Relaxed surfaces of C7Ta8Zr3 (P-3m1)

Miller indices refer to the conventional cell with roughly a = 3.2 Å, c = 27.9 Å. A slab's termination, or an adsorbate's site, needn't be the most stable one. Unless it was free, the lattice is the bulk crystal's, which may come from another functional.

A (10-16) slab (35 C, 40 Ta and 15 Zr atoms), relaxed in r2SCAN:
90
Lattice="3.1774 0 0 0 32.424 0 0 0 25.0428" pbc="T T F"
C 0 9.561 7.623
C 1.589 18.522 7.569
Ta 0 19.926 7.647
C 1.589 0.614 7.706
Ta 1.589 10.964 7.689
C 1.589 15.022 7.669
Zr 0 16.784 7.688
Ta 0 2.016 7.774
C 0 6.07 7.752
Zr 1.589 7.829 7.76
C 0 23.991 7.793
C 1.589 29.541 7.832
Zr 0 31.303 7.842
Ta 1.589 25.463 7.899
Ta 0 13.625 8.007
Ta 1.589 4.676 8.093
Ta 1.589 22.511 8.082
Ta 0 28.152 8.177
Ta 1.589 18.52 9.841
Ta 0 9.576 9.905
Ta 1.589 0.63 9.988
C 1.589 8.108 10.035
C 0 17.05 9.958
C 0 13.635 10.114
Zr 1.589 15.367 10.076
Ta 0 24.123 10.114
C 0 31.588 10.119
C 1.589 4.692 10.2
Zr 0 6.426 10.16
C 1.589 22.592 10.222
Zr 1.589 29.906 10.243
Ta 1.589 12.134 10.333
Ta 0 21.05 10.342
C 0 28.171 10.282
Ta 0 3.19 10.418
Ta 1.589 26.678 10.512
Ta 0 17.134 12.167
Ta 1.589 8.196 12.252
Ta 0 31.675 12.336
Zr 0 13.941 12.435
C 1.589 15.657 12.363
Ta 1.589 22.743 12.395
Zr 1.589 5.003 12.521
C 0 6.718 12.453
C 1.589 12.23 12.505
C 0 21.215 12.521
C 1.589 30.2 12.538
C 0 3.288 12.59
Ta 1.589 19.687 12.647
Zr 0 28.489 12.608
Ta 0 10.755 12.707
C 1.589 26.773 12.679
Ta 1.589 1.809 12.791
Ta 0 25.295 12.875
Ta 1.589 15.751 14.531
Ta 0 6.815 14.624
Ta 0 21.38 14.701
Ta 1.589 30.295 14.71
C 1.589 5.314 14.843
Zr 1.589 12.524 14.8
C 0 14.259 14.76
C 1.589 19.837 14.821
Zr 0 3.579 14.882
C 0 10.842 14.924
Ta 0 18.307 14.929
C 0 28.795 14.929
C 1.589 1.897 15.007
Zr 1.589 27.062 14.967
Ta 0 0.429 15.138
Ta 1.589 9.375 15.055
C 0 25.38 15.085
Ta 1.589 23.91 15.202
Ta 0 14.278 16.866
Ta 1.589 5.33 16.95
Ta 1.589 19.919 16.96
Ta 0 28.804 17.036
Ta 1.589 16.966 17.144
Zr 0 11.126 17.201
C 1.589 12.888 17.211
C 0 18.439 17.249
Zr 1.589 2.177 17.283
C 0 3.936 17.291
Ta 0 7.99 17.269
C 1.589 9.392 17.337
C 0 0.444 17.419
Ta 0 22.504 17.395
Zr 0 25.646 17.355
C 1.589 27.407 17.374
Ta 1.589 31.465 17.354
C 1.589 23.908 17.474

A (0001) slab (7 C, 8 Ta and 3 Zr atoms), relaxed in r2SCAN with the first 11 atoms held:
18
Lattice="3.1774 0 0 -1.5887 2.7517 0 0 0 40.4773" pbc="T T F"
Ta 0 1.834 12.392
C 0 0 13.55
Zr 1.589 0.917 15.011
C 0 1.834 16.468
Ta 0 0 17.629
Ta 1.589 0.917 20.065
C 0 1.834 21.227
Zr 0 0 22.685
C 1.589 0.917 24.143
Ta 0 1.834 25.304
Ta 0 0 27.741
Ta 0 1.834 7.522
C 0 0 8.712
Ta 1.589 0.917 9.939
C 1.589 0.917 28.888
Zr 0 1.834 30.346
C 0 0 31.848
Ta 1.589 0.917 32.912
